Relaxed structures: P-4m2 AlInP2(112) [zincblende (110)] on Pnma YScO3(100)

1 cell of AlInP2(112) on 1 of YScO3(100), with [1-10] along [001]; the film is strained by −1.7% and −4.2% in the plane and +2.6% along its normal. The learned potential PET-MAD placed the film on the substrate, for up to three pairs of terminations. DFT then relaxed up to 6 Å on each side of the interface, with the rest of the substrate held and the rest of the film rigid, and the same atoms of each slab alone.

The interface (9 Al, 9 In, 42 O, 18 P, 14 Sc and 14 Y atoms), relaxed in r2SCAN+rVV10:
106
Lattice="5.4169 0 0 0 7.8883 0 0 0 50.4" pbc="T T F"
O 3.432 0.138 6.548
O 3.432 3.809 6.546
O 0.574 1.974 6.994
Y 2.796 5.918 7.22
Sc 5.248 0.116 7.404
Sc 5.247 3.831 7.403
Y 2.654 1.975 7.558
O 4.911 5.918 7.557
O 1.573 4.487 8.503
O 1.574 7.346 8.503
O 4.399 3.435 9.15
O 4.4 0.506 9.152
O 1.989 1.973 9.825
Y 0.148 5.917 9.818
Sc 2.673 0.02 10.188
Sc 2.672 3.925 10.188
O 3.386 5.917 10.435
Y 5.303 1.973 10.578
O 1.044 4.484 11.333
O 1.046 7.349 11.334
O 3.734 0.532 11.944
O 3.734 3.413 11.944
O 0.702 1.972 12.72
Y 2.606 5.916 12.682
Sc 0 0 13.046
Sc 0 3.944 13.046
Y 2.811 1.972 13.41
O 4.715 5.916 13.372
O 1.683 4.476 14.148
O 1.683 7.357 14.148
O 4.392 0.532 14.802
O 4.392 3.413 14.802
Y 0.102 5.916 15.539
O 2.006 1.972 15.577
Sc 2.708 0 15.903
Sc 2.708 3.944 15.903
O 3.41 5.916 16.229
Y 5.314 1.972 16.267
O 1.025 4.476 17.005
O 1.025 7.357 17.005
O 3.734 0.532 17.659
O 3.734 3.413 17.659
O 0.702 1.972 18.435
Y 2.606 5.916 18.397
Sc 0 0 18.761
Sc 0 3.944 18.761
Y 2.811 1.972 19.125
O 4.715 5.916 19.087
O 1.683 4.476 19.862
O 1.683 7.357 19.862
O 4.405 0.515 20.511
O 4.383 3.386 20.476
O 2.036 1.963 21.338
Y 0.089 5.933 21.328
Sc 2.727 3.952 21.559
Sc 2.725 7.88 21.576
O 3.349 5.913 21.855
Y 5.302 1.97 21.973
O 1.064 4.409 22.689
O 1.103 7.398 22.77
O 3.8 0.489 23.344
O 3.814 3.42 23.287
Y 2.66 5.941 24.05
O 0.559 1.959 24.117
O 4.823 5.912 24.242
Sc 0.054 4.024 24.433
Y 2.644 2.001 24.512
Sc 0.032 7.815 24.517
O 1.892 4.195 25.312
O 1.906 7.684 25.485
P 4.069 1.899 26.885
P 4.34 6.116 27.111
Al 2.704 7.792 27.091
In 2.82 4.133 27.264
P 1.362 7.847 29.047
In 5.347 1.996 29.086
Al 5.352 5.997 29.19
P 1.317 4.083 29.261
P 4.03 5.884 31.144
In 2.647 0.075 31.207
Al 2.66 3.983 31.217
P 4.079 2.117 31.278
P 1.342 3.912 33.178
Al 5.37 2.031 33.271
In 5.357 5.974 33.27
P 1.343 0.149 33.363
P 4.051 1.95 35.236
Al 2.662 0.07 35.329
In 2.649 4.013 35.328
P 4.052 6.076 35.421
P 1.342 7.878 37.293
In 5.357 2.052 37.385
Al 5.37 5.997 37.387
P 1.343 4.115 37.478
In 2.67 0.076 39.407
Al 2.689 4.04 39.413
P 4.096 5.915 39.38
P 4.07 2.144 39.557
P 1.329 3.959 41.359
P 1.371 0.182 41.567
Al 5.386 2.059 41.56
In 5.348 6.025 41.613
Al 3.1 0.133 43.125
In 3.031 4.012 43.167
P 4.345 1.982 43.688
P 4.144 6.109 43.878

The strained slab of P-4m2 AlInP2(112) [zincblende (110)] alone (9 Al, 9 In and 18 P atoms), relaxed in r2SCAN+rVV10:
36
Lattice="5.4169 0 0 0 7.8883 0 0 0 30.24" pbc="T T F"
P 4.12 1.883 6.553
P 4.335 6.035 6.741
In 3.015 3.994 7.242
Al 3.069 7.872 7.324
In 5.326 1.989 8.813
Al 5.357 5.934 8.877
P 1.34 7.82 8.88
P 1.324 4.044 9.073
P 4.056 5.854 10.888
In 2.659 0.038 11.032
Al 2.671 3.957 11.026
P 4.088 2.085 11.056
P 1.332 3.879 12.967
Al 5.36 1.998 13.06
In 5.347 5.942 13.059
P 1.333 0.117 13.152
P 4.04 1.918 15.024
Al 2.651 0.037 15.118
In 2.639 3.981 15.117
P 4.041 6.044 15.209
P 1.332 7.846 17.082
In 5.347 2.02 17.174
Al 5.36 5.965 17.175
P 1.333 4.083 17.267
In 2.66 0.044 19.195
Al 2.679 4.007 19.201
P 4.085 5.883 19.168
P 4.06 2.112 19.346
P 1.319 3.927 21.147
Al 5.376 2.027 21.349
P 1.361 0.15 21.356
In 5.338 5.993 21.401
Al 3.09 0.101 22.914
In 3.02 3.98 22.956
P 4.335 1.949 23.477
P 4.133 6.076 23.666
